Relaxed structures from a DFT study of the reaction AsH2C(CH3)3(g) → AsHC(CH3)3* + H* (dissociative adsorption) at facing atoms of two dimer rows (bare Si and bare Si) on clean Si(001)-2×1

They can include metastable forms, forms that only their symmetry keeps from distorting, and reference structures, such as a clean host or a free molecule. Many lattices were held, and may come from another functional. Learned potentials proposed many of the starting structures, and made any amorphous part.

A slab (1 As, 4 C, 43 H and 112 Si atoms), relaxed in r2SCAN+rVV10 with the first 64 atoms held:
160
Lattice="15.3748 0 0 0 15.3748 0 0 0 27.5" pbc="T T F"
H 1.922 0.789 6
H 5.766 0.789 6
H 9.609 0.789 6
H 13.453 0.789 6
H 1.922 3.055 6
H 5.766 3.055 6
H 9.609 3.055 6
H 13.453 3.055 6
H 1.922 4.633 6
H 5.766 4.633 6
H 9.609 4.633 6
H 13.453 4.633 6
H 1.922 6.899 6
H 5.766 6.899 6
H 9.609 6.899 6
H 13.453 6.899 6
H 1.922 8.476 6
H 5.766 8.476 6
H 9.609 8.476 6
H 13.453 8.476 6
H 1.922 10.742 6
H 5.766 10.742 6
H 9.609 10.742 6
H 13.453 10.742 6
H 1.922 12.32 6
H 5.766 12.32 6
H 9.609 12.32 6
H 13.453 12.32 6
H 1.922 14.586 6
H 5.766 14.586 6
H 9.609 14.586 6
H 13.453 14.586 6
Si 1.922 1.922 6.968
Si 5.766 1.922 6.968
Si 9.609 1.922 6.968
Si 13.453 1.922 6.968
Si 1.922 5.766 6.968
Si 5.766 5.766 6.968
Si 9.609 5.766 6.968
Si 13.453 5.766 6.968
Si 1.922 9.609 6.968
Si 5.766 9.609 6.968
Si 9.609 9.609 6.968
Si 13.453 9.609 6.968
Si 1.922 13.453 6.968
Si 5.766 13.453 6.968
Si 9.609 13.453 6.968
Si 13.453 13.453 6.968
Si 0 1.922 8.327
Si 3.844 1.922 8.327
Si 7.687 1.922 8.327
Si 11.531 1.922 8.327
Si 0 5.766 8.327
Si 3.844 5.766 8.327
Si 7.687 5.766 8.327
Si 11.531 5.766 8.327
Si 0 9.609 8.327
Si 3.844 9.609 8.327
Si 7.687 9.609 8.327
Si 11.531 9.609 8.327
Si 0 13.453 8.327
Si 3.844 13.453 8.327
Si 7.687 13.453 8.327
Si 11.531 13.453 8.327
Si 3.857 0 9.677
Si 7.616 0 9.679
Si 11.55 0.001 9.689
Si 15.317 -0.001 9.677
Si 3.892 3.842 9.679
Si 7.663 3.85 9.693
Si 11.598 3.847 9.687
Si 15.37 3.842 9.681
Si 3.845 7.686 9.683
Si 7.614 7.687 9.678
Si 11.565 7.687 9.68
Si 15.322 7.687 9.679
Si 3.89 11.533 9.677
Si 7.662 11.528 9.691
Si 11.601 11.53 9.683
Si 15.37 11.532 9.682
Si 1.896 0 10.933
Si 9.57 0.007 10.934
Si 9.585 7.693 10.909
Si 9.644 11.542 10.94
Si 1.949 3.856 10.957
Si 9.641 3.858 10.952
Si 1.887 7.686 10.955
Si 1.949 11.518 10.957
Si 5.775 3.839 11.134
Si 13.494 3.838 11.132
Si 5.726 7.684 11.131
Si 13.44 7.684 11.138
Si 5.772 11.532 11.13
Si 13.493 11.531 11.132
Si 5.732 15.372 11.134
Si 13.433 15.37 11.138
Si 9.619 9.597 12.246
Si 1.922 1.917 12.256
Si 9.603 1.93 12.271
Si 1.934 5.767 12.283
Si 9.612 5.806 12.274
Si 1.934 9.605 12.283
Si 1.922 13.457 12.256
Si 9.608 13.461 12.274
Si 5.743 1.916 12.542
Si 13.484 1.918 12.541
Si 5.687 5.758 12.533
Si 13.511 5.756 12.536
Si 5.686 9.612 12.527
Si 13.508 9.611 12.536
Si 13.479 13.448 12.545
Si 5.742 13.452 12.539
Si 7.73 5.79 13.737
Si 7.74 9.568 13.705
Si 0.129 1.82 13.803
Si 7.768 1.79 13.8
Si 3.725 2.029 13.803
Si 11.445 1.997 13.772
Si 11.483 5.632 13.78
Si 3.689 5.737 13.822
Si 0.133 5.893 13.829
Si 0.131 9.475 13.827
Si 3.691 9.633 13.821
Si 11.469 9.716 13.76
Si 3.726 13.346 13.802
Si 11.446 13.343 13.79
Si 0.127 13.551 13.802
Si 7.77 13.557 13.794
Si 2.846 -0.001 14.534
Si 8.678 3.8 14.513
Si 1.01 3.86 14.525
Si 10.73 7.671 14.549
Si 1.005 11.51 14.521
Si 8.676 11.543 14.516
Si 10.549 15.357 14.53
Si 3.078 7.685 15.013
Si 8.383 7.687 14.97
Si 10.909 3.816 15.211
Si 3.231 3.863 15.228
Si 3.224 11.51 15.218
Si 10.902 11.515 15.223
Si 0.646 7.685 15.315
Si 0.622 15.372 15.26
Si 8.32 15.359 15.254
H 3.733 7.683 16.357
H 7.739 4.974 16.914
H 10.034 6.099 17.006
As 7.473 8.026 17.131
H 8.523 9.096 17.423
C 7.586 5.285 17.955
C 9.816 6.44 18.025
H 6.508 5.373 18.121
H 10.349 7.379 18.199
C 8.322 6.585 18.265
H 7.964 4.481 18.597
H 10.232 5.685 18.705
C 8.055 7.01 19.707
H 6.987 7.134 19.904
H 8.561 7.948 19.951
H 8.433 6.239 20.39

A slab (1 As, 4 C, 43 H and 112 Si atoms), relaxed in r2SCAN+rVV10 with the first 64 atoms held:
160
Lattice="15.3748 0 0 0 15.3748 0 0 0 27.5" pbc="T T F"
H 1.922 0.789 6
H 5.766 0.789 6
H 9.609 0.789 6
H 13.453 0.789 6
H 1.922 3.055 6
H 5.766 3.055 6
H 9.609 3.055 6
H 13.453 3.055 6
H 1.922 4.633 6
H 5.766 4.633 6
H 9.609 4.633 6
H 13.453 4.633 6
H 1.922 6.899 6
H 5.766 6.899 6
H 9.609 6.899 6
H 13.453 6.899 6
H 1.922 8.476 6
H 5.766 8.476 6
H 9.609 8.476 6
H 13.453 8.476 6
H 1.922 10.742 6
H 5.766 10.742 6
H 9.609 10.742 6
H 13.453 10.742 6
H 1.922 12.32 6
H 5.766 12.32 6
H 9.609 12.32 6
H 13.453 12.32 6
H 1.922 14.586 6
H 5.766 14.586 6
H 9.609 14.586 6
H 13.453 14.586 6
Si 1.922 1.922 6.968
Si 5.766 1.922 6.968
Si 9.609 1.922 6.968
Si 13.453 1.922 6.968
Si 1.922 5.766 6.968
Si 5.766 5.766 6.968
Si 9.609 5.766 6.968
Si 13.453 5.766 6.968
Si 1.922 9.609 6.968
Si 5.766 9.609 6.968
Si 9.609 9.609 6.968
Si 13.453 9.609 6.968
Si 1.922 13.453 6.968
Si 5.766 13.453 6.968
Si 9.609 13.453 6.968
Si 13.453 13.453 6.968
Si 0 1.922 8.327
Si 3.844 1.922 8.327
Si 7.687 1.922 8.327
Si 11.531 1.922 8.327
Si 0 5.766 8.327
Si 3.844 5.766 8.327
Si 7.687 5.766 8.327
Si 11.531 5.766 8.327
Si 0 9.609 8.327
Si 3.844 9.609 8.327
Si 7.687 9.609 8.327
Si 11.531 9.609 8.327
Si 0 13.453 8.327
Si 3.844 13.453 8.327
Si 7.687 13.453 8.327
Si 11.531 13.453 8.327
Si 3.86 0.001 9.681
Si 7.623 0 9.678
Si 11.548 0 9.683
Si 15.311 0.001 9.678
Si 3.903 3.844 9.683
Si 7.672 3.844 9.684
Si 11.599 3.845 9.681
Si 15.358 3.841 9.682
Si 3.856 7.688 9.683
Si 7.621 7.688 9.678
Si 11.549 7.687 9.685
Si 15.31 7.688 9.677
Si 3.902 11.53 9.684
Si 7.672 11.531 9.685
Si 11.599 11.53 9.683
Si 15.361 11.532 9.684
Si 1.892 0.005 10.932
Si 9.577 -0.001 10.934
Si 1.946 3.846 10.942
Si 9.644 3.843 10.936
Si 1.886 7.691 10.935
Si 9.575 7.686 10.934
Si 1.948 11.527 10.947
Si 9.642 11.529 10.939
Si 5.738 0.002 11.134
Si 13.426 0.002 11.136
Si 5.793 3.844 11.137
Si 13.486 3.847 11.142
Si 5.737 7.689 11.135
Si 13.427 7.685 11.139
Si 5.793 11.531 11.138
Si 13.487 11.527 11.141
Si 1.922 1.921 12.262
Si 9.612 1.92 12.261
Si 1.915 5.767 12.253
Si 9.613 5.766 12.261
Si 1.925 9.607 12.267
Si 9.61 9.604 12.264
Si 1.917 13.461 12.253
Si 9.61 13.454 12.261
Si 5.767 1.92 12.543
Si 13.461 1.922 12.545
Si 5.758 5.767 12.541
Si 5.761 9.609 12.545
Si 13.475 9.603 12.549
Si 5.769 13.457 12.539
Si 13.459 13.455 12.54
Si 13.475 5.768 12.552
Si 3.708 5.692 13.75
Si 0.113 1.82 13.8
Si 7.795 1.807 13.795
Si 3.742 2.035 13.796
Si 11.43 2.028 13.794
Si 11.436 5.657 13.793
Si 0.126 5.896 13.815
Si 7.79 5.864 13.787
Si 0.121 9.474 13.817
Si 7.788 9.498 13.798
Si 3.722 9.69 13.771
Si 11.437 9.71 13.789
Si 3.737 13.369 13.778
Si 11.431 13.35 13.791
Si 0.109 13.566 13.792
Si 7.794 13.56 13.797
Si 2.849 0.014 14.53
Si 10.544 0.001 14.528
Si 8.681 3.838 14.522
Si 0.998 3.857 14.512
Si 10.56 7.684 14.531
Si 0.974 11.523 14.497
Si 8.676 11.528 14.527
Si 3.009 7.694 14.806
Si 10.903 3.844 15.25
Si 3.221 3.868 15.216
Si 8.327 7.677 15.246
Si 3.193 11.538 15.179
Si 10.903 11.529 15.237
Si 0.626 0.002 15.255
Si 0.634 7.686 15.336
Si 8.322 15.372 15.257
H 5.674 6.971 16.481
As 4.28 7.431 16.842
H 5.171 10.337 16.846
H 6.555 9.334 17.358
H 3.785 6.224 17.593
C 5.618 9.796 17.686
H 2.863 9.937 17.868
C 4.656 8.768 18.273
H 5.856 10.534 18.46
C 3.336 9.398 18.694
H 6.231 7.505 19.105
H 2.631 8.655 19.078
C 5.309 8.003 19.419
H 3.531 10.122 19.494
H 4.636 7.259 19.852
H 5.571 8.717 20.207

A slab (1 As, 4 C, 43 H and 112 Si atoms), relaxed in r2SCAN+rVV10 with the first 64 atoms held:
160
Lattice="15.3748 0 0 0 15.3748 0 0 0 27.5" pbc="T T F"
H 1.922 0.789 6
H 5.766 0.789 6
H 9.609 0.789 6
H 13.453 0.789 6
H 1.922 3.055 6
H 5.766 3.055 6
H 9.609 3.055 6
H 13.453 3.055 6
H 1.922 4.633 6
H 5.766 4.633 6
H 9.609 4.633 6
H 13.453 4.633 6
H 1.922 6.899 6
H 5.766 6.899 6
H 9.609 6.899 6
H 13.453 6.899 6
H 1.922 8.476 6
H 5.766 8.476 6
H 9.609 8.476 6
H 13.453 8.476 6
H 1.922 10.742 6
H 5.766 10.742 6
H 9.609 10.742 6
H 13.453 10.742 6
H 1.922 12.32 6
H 5.766 12.32 6
H 9.609 12.32 6
H 13.453 12.32 6
H 1.922 14.586 6
H 5.766 14.586 6
H 9.609 14.586 6
H 13.453 14.586 6
Si 1.922 1.922 6.968
Si 5.766 1.922 6.968
Si 9.609 1.922 6.968
Si 13.453 1.922 6.968
Si 1.922 5.766 6.968
Si 5.766 5.766 6.968
Si 9.609 5.766 6.968
Si 13.453 5.766 6.968
Si 1.922 9.609 6.968
Si 5.766 9.609 6.968
Si 9.609 9.609 6.968
Si 13.453 9.609 6.968
Si 1.922 13.453 6.968
Si 5.766 13.453 6.968
Si 9.609 13.453 6.968
Si 13.453 13.453 6.968
Si 0 1.922 8.327
Si 3.844 1.922 8.327
Si 7.687 1.922 8.327
Si 11.531 1.922 8.327
Si 0 5.766 8.327
Si 3.844 5.766 8.327
Si 7.687 5.766 8.327
Si 11.531 5.766 8.327
Si 0 9.609 8.327
Si 3.844 9.609 8.327
Si 7.687 9.609 8.327
Si 11.531 9.609 8.327
Si 0 13.453 8.327
Si 3.844 13.453 8.327
Si 7.687 13.453 8.327
Si 11.531 13.453 8.327
Si 3.858 0 9.682
Si 7.622 0 9.679
Si 11.551 0 9.685
Si 15.315 0 9.682
Si 3.903 3.844 9.681
Si 7.67 3.844 9.684
Si 11.598 3.844 9.681
Si 15.357 3.841 9.681
Si 3.857 7.687 9.682
Si 7.621 7.687 9.678
Si 11.548 7.687 9.685
Si 15.31 7.687 9.678
Si 3.903 11.531 9.682
Si 7.67 11.531 9.685
Si 11.599 11.531 9.681
Si 15.36 11.533 9.684
Si 1.894 0 10.943
Si 9.578 -0.001 10.933
Si 1.946 3.843 10.937
Si 9.642 3.844 10.936
Si 1.888 7.687 10.934
Si 9.575 7.686 10.934
Si 1.949 11.529 10.943
Si 9.642 11.531 10.936
Si 5.736 0 11.134
Si 13.429 0 11.142
Si 5.792 3.845 11.136
Si 13.484 3.844 11.141
Si 5.737 7.687 11.134
Si 13.426 7.686 11.139
Si 5.792 11.53 11.137
Si 13.485 11.529 11.141
Si 1.922 5.762 12.25
Si 1.926 1.924 12.266
Si 9.611 1.921 12.259
Si 9.61 5.766 12.263
Si 1.926 9.608 12.256
Si 9.61 9.607 12.26
Si 1.924 13.453 12.266
Si 9.611 13.453 12.261
Si 5.763 1.922 12.541
Si 13.461 1.922 12.55
Si 5.756 5.767 12.542
Si 13.467 5.766 12.547
Si 5.757 9.607 12.543
Si 13.467 9.607 12.548
Si 5.765 13.454 12.54
Si 13.461 13.452 12.549
Si 0.116 1.821 13.805
Si 7.791 1.814 13.789
Si 3.744 2.032 13.801
Si 11.427 2.024 13.794
Si 3.71 5.685 13.756
Si 11.432 5.659 13.794
Si 0.122 5.886 13.798
Si 7.786 5.873 13.791
Si 0.122 9.488 13.799
Si 7.788 9.504 13.788
Si 3.715 9.688 13.766
Si 11.431 9.713 13.792
Si 3.743 13.347 13.798
Si 11.428 13.348 13.796
Si 0.115 13.556 13.805
Si 7.791 13.562 13.792
Si 2.863 0.002 14.533
Si 10.535 -0.001 14.527
Si 8.673 3.844 14.519
Si 1 3.857 14.52
Si 10.549 7.686 14.529
Si 0.998 11.518 14.517
Si 8.672 11.532 14.52
Si 3.001 7.686 14.795
Si 10.894 3.842 15.245
Si 3.226 3.868 15.225
Si 8.317 7.69 15.246
Si 3.223 11.512 15.222
Si 10.894 11.529 15.245
Si 0.642 0.001 15.253
Si 8.309 0.001 15.253
Si 0.622 7.686 15.289
As 4.156 7.619 16.917
H 5.03 6.399 17.027
H 5.194 8.701 17.047
H 1.526 6.485 17.877
H 1.682 9.025 17.906
H 2.818 5.498 18.6
C 2.267 6.439 18.681
C 3.193 7.65 18.659
C 2.412 8.957 18.717
H 3.069 9.831 18.67
H 1.725 6.434 19.634
H 4.828 6.653 19.71
H 4.919 8.427 19.746
H 1.864 8.996 19.665
C 4.238 7.572 19.765
H 3.723 7.579 20.732

A slab (1 As, 4 C, 45 H and 112 Si atoms), relaxed in r2SCAN+rVV10 with the first 64 atoms held:
162
Lattice="15.3748 0 0 0 15.3748 0 0 0 27.5" pbc="T T F"
H 1.922 0.789 6
H 5.766 0.789 6
H 9.609 0.789 6
H 13.453 0.789 6
H 1.922 3.055 6
H 5.766 3.055 6
H 9.609 3.055 6
H 13.453 3.055 6
H 1.922 4.633 6
H 5.766 4.633 6
H 9.609 4.633 6
H 13.453 4.633 6
H 1.922 6.899 6
H 5.766 6.899 6
H 9.609 6.899 6
H 13.453 6.899 6
H 1.922 8.476 6
H 5.766 8.476 6
H 9.609 8.476 6
H 13.453 8.476 6
H 1.922 10.742 6
H 5.766 10.742 6
H 9.609 10.742 6
H 13.453 10.742 6
H 1.922 12.32 6
H 5.766 12.32 6
H 9.609 12.32 6
H 13.453 12.32 6
H 1.922 14.586 6
H 5.766 14.586 6
H 9.609 14.586 6
H 13.453 14.586 6
Si 1.922 1.922 6.968
Si 5.766 1.922 6.968
Si 9.609 1.922 6.968
Si 13.453 1.922 6.968
Si 1.922 5.766 6.968
Si 5.766 5.766 6.968
Si 9.609 5.766 6.968
Si 13.453 5.766 6.968
Si 1.922 9.609 6.968
Si 5.766 9.609 6.968
Si 9.609 9.609 6.968
Si 13.453 9.609 6.968
Si 1.922 13.453 6.968
Si 5.766 13.453 6.968
Si 9.609 13.453 6.968
Si 13.453 13.453 6.968
Si 0 1.922 8.327
Si 3.844 1.922 8.327
Si 7.687 1.922 8.327
Si 11.531 1.922 8.327
Si 0 5.766 8.327
Si 3.844 5.766 8.327
Si 7.687 5.766 8.327
Si 11.531 5.766 8.327
Si 0 9.609 8.327
Si 3.844 9.609 8.327
Si 7.687 9.609 8.327
Si 11.531 9.609 8.327
Si 0 13.453 8.327
Si 3.844 13.453 8.327
Si 7.687 13.453 8.327
Si 11.531 13.453 8.327
Si 3.859 0 9.687
Si 7.623 0 9.68
Si 11.545 0 9.687
Si 15.311 -0.001 9.68
Si 3.898 3.843 9.683
Si 7.67 3.843 9.686
Si 11.583 3.843 9.684
Si 15.356 3.843 9.686
Si 3.87 7.687 9.676
Si 7.631 7.687 9.676
Si 11.561 7.687 9.674
Si 15.318 7.687 9.677
Si 3.898 11.532 9.683
Si 7.672 11.533 9.686
Si 11.589 11.534 9.681
Si 15.358 11.532 9.688
Si 1.888 -0.001 10.941
Si 9.574 0.001 10.941
Si 1.903 7.687 10.924
Si 9.594 7.689 10.916
Si 9.639 11.534 10.946
Si 1.944 3.849 10.951
Si 9.631 3.854 10.954
Si 1.947 11.525 10.954
Si 5.74 -0.001 11.142
Si 5.788 3.838 11.133
Si 13.474 3.84 11.134
Si 5.747 7.686 11.131
Si 13.436 7.687 11.134
Si 5.789 11.535 11.132
Si 13.477 11.533 11.136
Si 13.427 15.371 11.14
Si 9.658 9.601 12.238
Si 1.925 1.92 12.27
Si 9.609 1.922 12.269
Si 1.958 5.779 12.256
Si 9.646 5.788 12.256
Si 1.962 9.594 12.258
Si 1.925 13.455 12.273
Si 9.612 13.457 12.275
Si 5.772 1.92 12.55
Si 13.46 1.918 12.545
Si 5.748 5.759 12.533
Si 13.433 5.761 12.536
Si 5.751 9.613 12.529
Si 13.435 9.611 12.538
Si 5.774 13.452 12.55
Si 13.459 13.451 12.551
Si 0.106 5.803 13.744
Si 7.796 5.812 13.739
Si 0.109 9.568 13.746
Si 7.809 9.558 13.71
Si 0.11 1.804 13.809
Si 7.796 1.802 13.813
Si 3.745 2.018 13.802
Si 11.432 2.014 13.793
Si 3.727 5.713 13.796
Si 11.409 5.716 13.801
Si 3.733 9.657 13.797
Si 11.408 9.653 13.796
Si 11.434 13.347 13.807
Si 3.748 13.353 13.803
Si 0.111 13.566 13.812
Si 7.797 13.563 13.815
Si 1.035 3.813 14.527
Si 8.725 3.814 14.516
Si 8.716 11.546 14.524
Si 1.04 11.557 14.528
Si 2.859 15.372 14.546
Si 10.548 15.369 14.543
Si 0.791 7.684 14.992
Si 3.192 7.685 14.978
Si 8.442 7.694 15.013
Si 10.856 7.684 14.986
Si 3.247 3.858 15.22
Si 10.938 3.85 15.215
Si 3.252 11.511 15.22
Si 10.929 11.506 15.222
Si 0.631 -0.001 15.268
Si 8.322 15.371 15.272
H 0.22 7.681 16.369
H 3.677 7.683 16.389
H 11.368 7.695 16.388
H 6.745 5.049 16.498
As 7.127 8.068 16.962
H 9.158 5.635 17.179
H 5.387 5.694 17.43
C 6.423 5.349 17.502
H 8.247 8.87 17.62
H 6.432 4.45 18.131
C 7.34 6.411 18.099
C 8.777 5.922 18.164
H 9.447 6.684 18.573
H 8.841 5.034 18.807
C 6.845 6.814 19.486
H 5.815 7.18 19.459
H 7.474 7.591 19.93
H 6.873 5.942 20.151

A slab (1 As, 4 C, 43 H and 112 Si atoms), relaxed in r2SCAN+rVV10 with the first 64 atoms held:
160
Lattice="15.3748 0 0 0 15.3748 0 0 0 27.5" pbc="T T F"
H 1.922 0.789 6
H 5.766 0.789 6
H 9.609 0.789 6
H 13.453 0.789 6
H 1.922 3.055 6
H 5.766 3.055 6
H 9.609 3.055 6
H 13.453 3.055 6
H 1.922 4.633 6
H 5.766 4.633 6
H 9.609 4.633 6
H 13.453 4.633 6
H 1.922 6.899 6
H 5.766 6.899 6
H 9.609 6.899 6
H 13.453 6.899 6
H 1.922 8.476 6
H 5.766 8.476 6
H 9.609 8.476 6
H 13.453 8.476 6
H 1.922 10.742 6
H 5.766 10.742 6
H 9.609 10.742 6
H 13.453 10.742 6
H 1.922 12.32 6
H 5.766 12.32 6
H 9.609 12.32 6
H 13.453 12.32 6
H 1.922 14.586 6
H 5.766 14.586 6
H 9.609 14.586 6
H 13.453 14.586 6
Si 1.922 1.922 6.968
Si 5.766 1.922 6.968
Si 9.609 1.922 6.968
Si 13.453 1.922 6.968
Si 1.922 5.766 6.968
Si 5.766 5.766 6.968
Si 9.609 5.766 6.968
Si 13.453 5.766 6.968
Si 1.922 9.609 6.968
Si 5.766 9.609 6.968
Si 9.609 9.609 6.968
Si 13.453 9.609 6.968
Si 1.922 13.453 6.968
Si 5.766 13.453 6.968
Si 9.609 13.453 6.968
Si 13.453 13.453 6.968
Si 0 1.922 8.327
Si 3.844 1.922 8.327
Si 7.687 1.922 8.327
Si 11.531 1.922 8.327
Si 0 5.766 8.327
Si 3.844 5.766 8.327
Si 7.687 5.766 8.327
Si 11.531 5.766 8.327
Si 0 9.609 8.327
Si 3.844 9.609 8.327
Si 7.687 9.609 8.327
Si 11.531 9.609 8.327
Si 0 13.453 8.327
Si 3.844 13.453 8.327
Si 7.687 13.453 8.327
Si 11.531 13.453 8.327
Si 3.859 0 9.685
Si 7.622 -0.001 9.679
Si 11.544 0 9.687
Si 15.311 -0.001 9.679
Si 3.897 3.843 9.681
Si 7.669 3.842 9.684
Si 11.58 3.843 9.685
Si 15.357 3.843 9.686
Si 3.866 7.687 9.682
Si 7.635 7.687 9.681
Si 11.56 7.687 9.676
Si 15.32 7.687 9.68
Si 3.898 11.532 9.681
Si 7.671 11.533 9.684
Si 11.586 11.534 9.682
Si 15.36 11.531 9.688
Si 1.889 -0.001 10.937
Si 9.572 0.001 10.94
Si 1.899 7.688 10.938
Si 9.599 7.689 10.93
Si 9.636 11.535 10.949
Si 1.947 3.85 10.952
Si 9.627 3.855 10.957
Si 1.949 11.523 10.955
Si 5.787 3.837 11.129
Si 13.473 3.838 11.132
Si 5.747 7.686 11.134
Si 13.435 7.686 11.134
Si 5.788 11.536 11.128
Si 13.476 11.534 11.134
Si 5.738 15.372 11.14
Si 13.427 15.371 11.137
Si 9.657 9.602 12.249
Si 1.924 1.919 12.266
Si 9.605 1.922 12.266
Si 1.96 5.776 12.27
Si 9.645 5.788 12.27
Si 1.963 9.597 12.273
Si 1.925 13.456 12.268
Si 9.609 13.459 12.274
Si 5.767 1.919 12.545
Si 13.459 1.916 12.542
Si 5.749 5.753 12.531
Si 13.429 5.758 12.533
Si 5.751 9.619 12.527
Si 13.431 9.612 12.535
Si 5.771 13.451 12.547
Si 13.459 13.451 12.548
Si 7.789 5.81 13.744
Si 7.803 9.565 13.713
Si 0.108 1.801 13.803
Si 7.79 1.803 13.807
Si 3.742 2.018 13.798
Si 11.429 2.007 13.785
Si 3.735 5.704 13.801
Si 11.419 5.702 13.807
Si 0.091 5.794 13.754
Si 0.093 9.574 13.756
Si 3.741 9.662 13.803
Si 11.417 9.662 13.802
Si 3.745 13.35 13.8
Si 11.433 13.351 13.801
Si 0.111 13.564 13.806
Si 7.792 13.565 13.813
Si 1.031 3.809 14.529
Si 8.717 3.81 14.512
Si 1.035 11.556 14.533
Si 8.711 11.552 14.521
Si 2.854 15.37 14.536
Si 10.542 15.367 14.533
Si 0.816 7.683 14.929
Si 10.834 7.682 14.927
Si 3.212 7.683 14.975
Si 8.437 7.698 15.01
Si 10.929 3.835 15.21
Si 3.246 3.852 15.226
Si 3.251 11.514 15.225
Si 10.924 11.517 15.217
Si 8.319 -0.001 15.266
Si 0.629 15.371 15.264
H 3.678 7.681 16.391
H 6.696 5.071 16.497
As 7.129 8.07 16.964
H 9.142 5.623 17.122
C 6.411 5.36 17.515
H 5.376 5.713 17.483
H 8.25 8.871 17.619
H 6.435 4.453 18.133
C 8.789 5.908 18.118
C 7.355 6.41 18.093
H 9.476 6.662 18.512
H 8.863 5.016 18.755
C 6.901 6.806 19.496
H 5.875 7.185 19.499
H 7.552 7.572 19.928
H 6.935 5.928 20.153
